Relaxed structures: P63/mmc Ti2GaC(0001) on Fm-3m Ag(111)

12 cells of Ti2GaC(0001) on 13 of Ag(111), with [01-10] along [3-41]; the film is strained by −1.9% and −1.9% in the plane and +1.1% along its normal. The learned potential PET-MAD placed the film on the substrate, for up to three pairs of terminations. DFT then relaxed up to 6 Å on each side of the interface, with the rest of the substrate held and the rest of the film rigid, and the same atoms of each slab alone.

The interface (65 Ag, 24 C, 24 Ga and 48 Ti atoms), relaxed in r2SCAN+rVV10:
161
Lattice="-2.8869 10.0004 0 -7.2172 -7.5003 0 0 0 38.4" pbc="T T F"
Ag -7.216 -5.835 7.688
Ag -5.772 -3.334 7.688
Ag -7.216 -0.834 7.688
Ag -4.329 -0.834 7.688
Ag -1.442 -0.834 7.688
Ag -8.659 1.666 7.688
Ag -5.772 1.666 7.688
Ag -2.886 1.666 7.688
Ag -7.216 4.166 7.688
Ag -4.329 4.166 7.688
Ag -1.442 4.166 7.688
Ag -5.772 6.666 7.688
Ag -2.886 6.666 7.688
Ag -5.773 -5.004 10.047
Ag -7.216 -2.504 10.047
Ag -4.329 -2.504 10.047
Ag -8.659 -0.004 10.047
Ag -5.773 -0.004 10.047
Ag -2.886 -0.004 10.047
Ag -7.216 2.496 10.047
Ag -4.329 2.496 10.047
Ag -1.442 2.496 10.047
Ag -5.773 4.996 10.047
Ag -2.886 4.996 10.047
Ag -4.329 7.497 10.047
Ag -2.886 9.997 10.047
Ag -7.217 -4.167 12.397
Ag -4.33 -4.167 12.397
Ag -8.661 -1.667 12.397
Ag -5.774 -1.667 12.397
Ag -2.887 -1.667 12.397
Ag -7.217 0.833 12.397
Ag -4.33 0.833 12.397
Ag -1.443 0.833 12.397
Ag -8.661 3.334 12.397
Ag -5.774 3.334 12.397
Ag -2.887 3.334 12.397
Ag -4.33 5.834 12.397
Ag -2.887 8.334 12.397
Ag -7.264 -5.848 14.732
Ag -5.783 -3.336 14.697
Ag -4.307 -0.855 14.729
Ag -7.198 -0.771 14.715
Ag -1.438 4.183 14.748
Ag -5.728 6.631 14.728
Ag -1.433 -0.863 14.755
Ag -2.896 1.645 14.781
Ag -8.671 1.697 14.757
Ag -5.766 1.701 14.77
Ag -7.233 4.175 14.751
Ag -4.301 4.162 14.784
Ag -2.85 6.68 14.761
Ag -4.318 -2.673 17.025
Ag -7.161 -2.319 17.035
Ag -5.96 -4.972 17.068
Ag -5.607 0.027 17.099
Ag -1.516 2.61 17.147
Ag -2.839 -0.129 17.154
Ag -0.07 0.018 17.189
Ag -8.593 0.114 17.171
Ag -7.248 2.525 17.161
Ag -4.287 2.501 17.206
Ag -5.828 4.882 17.151
Ag -2.842 5.079 17.169
Ag -4.326 7.396 17.172
Ti -5.089 -5.021 19.571
Ti -7.311 -2.973 19.574
Ti -4.407 -2.054 19.576
Ti -1.515 -1.242 19.567
Ti -6.624 -0.012 19.572
Ti -3.707 0.84 19.575
Ti -0.788 1.623 19.572
Ti -8.74 2.056 19.566
Ti -5.85 2.913 19.575
Ti -2.974 3.719 19.575
Ti -5.105 5.848 19.573
Ti -2.266 6.642 19.568
C -6.321 -6.266 20.707
C -5.607 -3.346 20.69
C -2.728 -2.496 20.71
C -7.791 -1.283 20.706
C -4.91 -0.417 20.713
C -2.012 0.41 20.719
C -7.061 1.653 20.719
C -4.177 2.489 20.74
C -1.285 3.301 20.719
C -6.32 4.58 20.723
C -3.449 5.397 20.728
C -2.729 8.318 20.715
Ti -6.809 -4.603 21.875
Ti -3.929 -3.754 21.875
Ti -6.104 -1.684 21.872
Ti -3.214 -0.836 21.881
Ti -0.319 -0.012 21.883
Ti -8.269 0.396 21.881
Ti -5.384 1.238 21.884
Ti -2.487 2.069 21.887
Ti -7.535 3.32 21.881
Ti -4.653 4.157 21.889
Ti -1.769 4.978 21.882
Ti -3.935 7.076 21.885
Ga -5.131 -5.014 24.075
Ga -7.296 -2.931 24.075
Ga -4.409 -2.097 24.075
Ga -1.522 -1.264 24.075
Ga -6.574 -0.014 24.075
Ga -3.687 0.82 24.075
Ga -0.8 1.653 24.075
Ga -8.739 2.07 24.075
Ga -5.852 2.903 24.075
Ga -2.965 3.736 24.075
Ga -5.131 5.82 24.075
Ga -2.244 6.653 24.075
Ti -6.817 -4.599 26.25
Ti -3.93 -3.765 26.25
Ti -6.095 -1.682 26.25
Ti -3.209 -0.849 26.25
Ti -0.322 -0.015 26.25
Ti -8.261 0.401 26.25
Ti -5.374 1.235 26.25
Ti -2.487 2.068 26.25
Ti -7.539 3.318 26.25
Ti -4.652 4.152 26.25
Ti -1.765 4.985 26.25
Ti -3.93 7.068 26.25
C -6.336 -6.267 27.407
C -5.614 -3.35 27.407
C -2.728 -2.517 27.407
C -7.78 -1.267 27.407
C -4.893 -0.434 27.407
C -2.006 0.4 27.407
C -7.058 1.65 27.407
C -4.171 2.483 27.407
C -1.284 3.317 27.407
C -6.336 4.567 27.407
C -3.449 5.4 27.407
C -2.728 8.317 27.407
Ti -5.133 -5.016 28.578
Ti -7.298 -2.933 28.578
Ti -4.412 -2.099 28.578
Ti -1.525 -1.266 28.578
Ti -6.577 -0.016 28.578
Ti -3.69 0.817 28.578
Ti -0.803 1.651 28.578
Ti -8.742 2.067 28.578
Ti -5.855 2.901 28.578
Ti -2.968 3.734 28.578
Ti -5.133 5.818 28.578
Ti -2.246 6.651 28.578
Ga -6.814 -4.602 30.732
Ga -3.927 -3.768 30.732
Ga -6.092 -1.685 30.732
Ga -3.205 -0.852 30.732
Ga -0.318 -0.018 30.732
Ga -8.257 0.399 30.732
Ga -5.37 1.232 30.732
Ga -2.483 2.065 30.732
Ga -7.535 3.315 30.732
Ga -4.648 4.149 30.732
Ga -1.762 4.982 30.732
Ga -3.927 7.066 30.732

The strained slab of P63/mmc Ti2GaC(0001) alone (24 C, 24 Ga and 48 Ti atoms), relaxed in r2SCAN+rVV10:
96
Lattice="-2.8869 10.0004 0 -7.2172 -7.5003 0 0 0 25.6" pbc="T T F"
Ti -5.133 -5.012 7.209
Ti -7.299 -2.928 7.209
Ti -4.412 -2.095 7.209
Ti -1.525 -1.261 7.209
Ti -6.577 -0.011 7.209
Ti -3.69 0.822 7.209
Ti -0.803 1.655 7.209
Ti -8.742 2.072 7.209
Ti -5.855 2.905 7.209
Ti -2.969 3.739 7.209
Ti -5.134 5.822 7.209
Ti -2.247 6.655 7.209
C -6.336 -6.262 8.359
C -5.614 -3.345 8.359
C -2.727 -2.512 8.359
C -7.779 -1.262 8.359
C -4.892 -0.428 8.359
C -2.006 0.405 8.359
C -7.058 1.655 8.359
C -4.171 2.489 8.359
C -1.284 3.322 8.359
C -6.336 4.572 8.359
C -3.449 5.405 8.359
C -2.727 8.322 8.359
Ti -6.818 -4.595 9.53
Ti -3.931 -3.761 9.53
Ti -6.097 -1.678 9.53
Ti -3.21 -0.844 9.53
Ti -0.323 -0.011 9.53
Ti -8.262 0.406 9.53
Ti -5.375 1.239 9.53
Ti -2.488 2.072 9.53
Ti -7.54 3.322 9.53
Ti -4.653 4.156 9.53
Ti -1.766 4.989 9.53
Ti -3.931 7.073 9.53
Ga -5.129 -5.011 11.726
Ga -7.294 -2.928 11.726
Ga -4.407 -2.094 11.726
Ga -1.52 -1.261 11.726
Ga -6.572 -0.011 11.726
Ga -3.685 0.823 11.726
Ga -0.798 1.656 11.726
Ga -8.737 2.073 11.726
Ga -5.851 2.906 11.726
Ga -2.964 3.739 11.726
Ga -5.129 5.823 11.726
Ga -2.242 6.656 11.726
Ti -6.815 -4.596 13.901
Ti -3.929 -3.762 13.901
Ti -6.094 -1.679 13.901
Ti -3.207 -0.845 13.901
Ti -0.32 -0.012 13.901
Ti -8.259 0.405 13.901
Ti -5.372 1.238 13.901
Ti -2.485 2.071 13.901
Ti -7.537 3.321 13.901
Ti -4.65 4.155 13.901
Ti -1.763 4.988 13.901
Ti -3.928 7.072 13.901
C -6.334 -6.264 15.057
C -5.613 -3.347 15.057
C -2.726 -2.514 15.057
C -7.778 -1.264 15.057
C -4.891 -0.43 15.057
C -2.004 0.403 15.057
C -7.056 1.653 15.057
C -4.169 2.486 15.057
C -1.282 3.32 15.057
C -6.334 4.57 15.057
C -3.448 5.403 15.057
C -2.726 8.32 15.057
Ti -5.131 -5.013 16.228
Ti -7.297 -2.93 16.228
Ti -4.41 -2.096 16.228
Ti -1.523 -1.263 16.228
Ti -6.575 -0.013 16.228
Ti -3.688 0.82 16.228
Ti -0.801 1.654 16.228
Ti -8.74 2.071 16.228
Ti -5.853 2.904 16.228
Ti -2.966 3.737 16.228
Ti -5.131 5.821 16.228
Ti -2.245 6.654 16.228
Ga -6.812 -4.598 18.383
Ga -3.925 -3.765 18.383
Ga -6.09 -1.682 18.383
Ga -3.203 -0.848 18.383
Ga -0.316 -0.015 18.383
Ga -8.255 0.402 18.383
Ga -5.368 1.235 18.383
Ga -2.482 2.068 18.383
Ga -7.534 3.319 18.383
Ga -4.647 4.152 18.383
Ga -1.76 4.985 18.383
Ga -3.925 7.069 18.383

The interface (65 Ag, 24 C, 24 Ga and 48 Ti atoms), relaxed in r2SCAN+rVV10:
161
Lattice="-2.8869 10.0004 0 -7.2172 -7.5003 0 0 0 36" pbc="T T F"
Ag -7.216 -5.835 6.548
Ag -5.772 -3.334 6.548
Ag -7.216 -0.834 6.548
Ag -4.329 -0.834 6.548
Ag -1.442 -0.834 6.548
Ag -8.659 1.666 6.548
Ag -5.772 1.666 6.548
Ag -2.886 1.666 6.548
Ag -7.216 4.166 6.548
Ag -4.329 4.166 6.548
Ag -1.442 4.166 6.548
Ag -5.772 6.666 6.548
Ag -2.886 6.666 6.548
Ag -5.773 -5.004 8.907
Ag -7.216 -2.504 8.907
Ag -4.329 -2.504 8.907
Ag -8.659 -0.004 8.907
Ag -5.773 -0.004 8.907
Ag -2.886 -0.004 8.907
Ag -7.216 2.496 8.907
Ag -4.329 2.496 8.907
Ag -1.442 2.496 8.907
Ag -5.773 4.996 8.907
Ag -2.886 4.996 8.907
Ag -4.329 7.497 8.907
Ag -2.886 9.997 8.907
Ag -7.217 -4.167 11.257
Ag -4.33 -4.167 11.257
Ag -8.661 -1.667 11.257
Ag -5.774 -1.667 11.257
Ag -2.887 -1.667 11.257
Ag -7.217 0.833 11.257
Ag -4.33 0.833 11.257
Ag -1.443 0.833 11.257
Ag -8.661 3.334 11.257
Ag -5.774 3.334 11.257
Ag -2.887 3.334 11.257
Ag -4.33 5.834 11.257
Ag -2.887 8.334 11.257
Ag -5.767 6.669 13.547
Ag -7.237 -5.86 13.632
Ag -5.751 -3.327 13.599
Ag -7.18 -0.827 13.642
Ag -4.32 -0.782 13.6
Ag -1.449 -0.847 13.604
Ag -8.669 1.628 13.637
Ag -5.796 1.688 13.635
Ag -2.893 1.7 13.636
Ag -7.265 4.14 13.583
Ag -4.333 4.173 13.588
Ag -1.4 4.157 13.631
Ag -2.841 6.633 13.592
Ag -5.925 5.022 15.842
Ag -4.203 -2.363 15.888
Ag -4.253 7.339 15.88
Ag -5.841 -4.922 15.951
Ag -7.093 -2.451 15.992
Ag -8.621 -0.109 16.041
Ag -5.739 0.098 16.043
Ag -2.823 0.06 15.981
Ag -7.374 2.521 16.03
Ag -1.449 2.503 16.03
Ag -4.467 2.573 15.984
Ag -2.884 4.887 15.955
Ag -2.928 9.901 15.974
Ga -7.488 -3.833 18.223
Ga -6.937 -0.879 18.233
Ga -4.109 -0.114 18.24
Ga -1.14 0.806 18.216
Ga -8.977 1.371 18.226
Ga -6.007 2.016 18.228
Ga -3.138 3.006 18.208
Ga -2.544 6.085 18.237
Ga -4.736 -3.068 18.277
Ga -1.92 -1.989 18.27
Ga -8.113 4.064 18.253
Ga -5.283 5.041 18.292
Ti -7.077 -5.432 20.419
Ti -6.378 -2.507 20.429
Ti -3.497 -1.679 20.442
Ti -8.531 -0.398 20.435
Ti -5.652 0.396 20.435
Ti -2.764 1.237 20.411
Ti -7.784 2.489 20.439
Ti -4.907 3.318 20.424
Ti -2.031 4.181 20.41
Ti -7.077 5.401 20.445
Ti -4.197 6.266 20.442
Ti -3.472 9.171 20.426
C -5.883 -4.178 21.586
C -8.052 -2.083 21.585
C -5.169 -1.263 21.6
C -2.277 -0.421 21.581
C -7.321 0.828 21.604
C -4.436 1.656 21.582
C -1.552 2.497 21.558
C -9.483 2.911 21.585
C -6.589 3.74 21.599
C -3.711 4.584 21.58
C -5.882 6.661 21.602
C -2.995 7.507 21.599
Ti -7.573 -3.758 22.734
Ti -4.687 -2.928 22.748
Ti -6.851 -0.841 22.749
Ti -3.96 -0.004 22.742
Ti -1.074 0.835 22.733
Ti -9.011 1.252 22.748
Ti -6.115 2.075 22.747
Ti -3.23 2.912 22.731
Ti -8.288 4.159 22.744
Ti -5.393 4.994 22.745
Ti -2.515 5.832 22.741
Ti -4.684 7.921 22.745
Ga -7.086 -5.422 24.937
Ga -6.364 -2.505 24.937
Ga -3.477 -1.672 24.937
Ga -8.529 -0.422 24.937
Ga -5.642 0.412 24.937
Ga -2.756 1.245 24.937
Ga -7.808 2.495 24.937
Ga -4.921 3.329 24.937
Ga -2.034 4.162 24.937
Ga -7.086 5.412 24.937
Ga -4.199 6.245 24.937
Ga -3.477 9.162 24.937
Ti -7.566 -3.755 27.114
Ti -4.679 -2.921 27.114
Ti -6.844 -0.838 27.114
Ti -3.957 -0.004 27.114
Ti -1.071 0.829 27.114
Ti -9.009 1.246 27.114
Ti -6.123 2.079 27.114
Ti -3.236 2.912 27.114
Ti -8.288 4.162 27.114
Ti -5.401 4.996 27.114
Ti -2.514 5.829 27.114
Ti -4.679 7.913 27.114
C -5.882 -4.173 28.271
C -8.048 -2.089 28.271
C -5.161 -1.256 28.271
C -2.274 -0.422 28.271
C -7.326 0.828 28.271
C -4.439 1.661 28.271
C -1.552 2.495 28.271
C -9.491 2.911 28.271
C -6.604 3.745 28.271
C -3.717 4.578 28.271
C -5.882 6.661 28.271
C -2.995 7.495 28.271
Ti -7.087 -5.422 29.443
Ti -6.366 -2.505 29.443
Ti -3.479 -1.672 29.443
Ti -8.531 -0.422 29.443
Ti -5.644 0.412 29.443
Ti -2.757 1.245 29.443
Ti -7.809 2.495 29.443
Ti -4.922 3.328 29.443
Ti -2.035 4.162 29.443
Ti -7.087 5.412 29.443
Ti -4.2 6.245 29.443
Ti -3.479 9.162 29.443

The strained slab of P63/mmc Ti2GaC(0001) alone (24 C, 24 Ga and 48 Ti atoms), relaxed in r2SCAN+rVV10:
96
Lattice="-2.8869 10.0004 0 -7.2172 -7.5003 0 0 0 25.6" pbc="T T F"
Ga -7.56 -3.758 7.196
Ga -4.663 -2.919 7.196
Ga -6.837 -0.838 7.196
Ga -3.956 -0.003 7.194
Ga -1.048 0.824 7.196
Ga -9.003 1.24 7.196
Ga -6.113 2.088 7.195
Ga -3.233 2.909 7.196
Ga -8.279 4.179 7.194
Ga -5.382 4.987 7.196
Ga -2.496 5.831 7.194
Ga -4.677 7.922 7.196
Ti -7.077 -5.42 9.359
Ti -6.355 -2.504 9.356
Ti -3.469 -1.669 9.359
Ti -8.52 -0.42 9.36
Ti -5.634 0.414 9.357
Ti -2.746 1.246 9.355
Ti -7.799 2.498 9.354
Ti -4.912 3.33 9.361
Ti -2.026 4.163 9.357
Ti -7.076 5.414 9.357
Ti -4.19 6.247 9.354
Ti -3.468 9.163 9.358
C -5.873 -4.17 10.531
C -8.039 -2.087 10.531
C -5.152 -1.253 10.531
C -2.265 -0.42 10.532
C -7.317 0.83 10.531
C -4.43 1.663 10.532
C -1.543 2.496 10.531
C -9.482 2.913 10.531
C -6.595 3.747 10.532
C -3.709 4.58 10.531
C -5.873 6.664 10.531
C -2.987 7.497 10.532
Ti -7.559 -3.753 11.68
Ti -4.673 -2.92 11.68
Ti -6.837 -0.836 11.68
Ti -3.951 -0.003 11.68
Ti -1.064 0.83 11.68
Ti -9.003 1.248 11.68
Ti -6.116 2.08 11.68
Ti -3.229 2.913 11.681
Ti -8.281 4.164 11.68
Ti -5.394 4.998 11.68
Ti -2.508 5.83 11.68
Ti -4.672 7.914 11.68
Ga -7.079 -5.42 13.877
Ga -6.358 -2.503 13.877
Ga -3.471 -1.67 13.877
Ga -8.523 -0.42 13.877
Ga -5.636 0.413 13.877
Ga -2.749 1.247 13.877
Ga -7.801 2.497 13.877
Ga -4.914 3.33 13.877
Ga -2.027 4.163 13.877
Ga -7.079 5.414 13.877
Ga -4.193 6.247 13.877
Ga -3.471 9.164 13.877
Ti -7.56 -3.753 16.054
Ti -4.673 -2.92 16.054
Ti -6.838 -0.836 16.054
Ti -3.951 -0.003 16.054
Ti -1.064 0.83 16.054
Ti -9.003 1.247 16.054
Ti -6.116 2.081 16.054
Ti -3.229 2.914 16.054
Ti -8.281 4.164 16.054
Ti -5.395 4.997 16.054
Ti -2.508 5.831 16.054
Ti -4.673 7.914 16.054
C -5.876 -4.171 17.212
C -8.041 -2.088 17.212
C -5.154 -1.254 17.212
C -2.268 -0.421 17.212
C -7.32 0.829 17.212
C -4.433 1.663 17.212
C -1.546 2.496 17.212
C -9.485 2.913 17.212
C -6.598 3.746 17.212
C -3.711 4.579 17.212
C -5.876 6.663 17.212
C -2.989 7.496 17.212
Ti -7.081 -5.421 18.384
Ti -6.359 -2.504 18.384
Ti -3.472 -1.67 18.384
Ti -8.524 -0.42 18.384
Ti -5.638 0.413 18.384
Ti -2.751 1.246 18.384
Ti -7.803 2.496 18.384
Ti -4.916 3.33 18.384
Ti -2.029 4.163 18.384
Ti -7.081 5.413 18.384
Ti -4.194 6.247 18.384
Ti -3.473 9.163 18.384
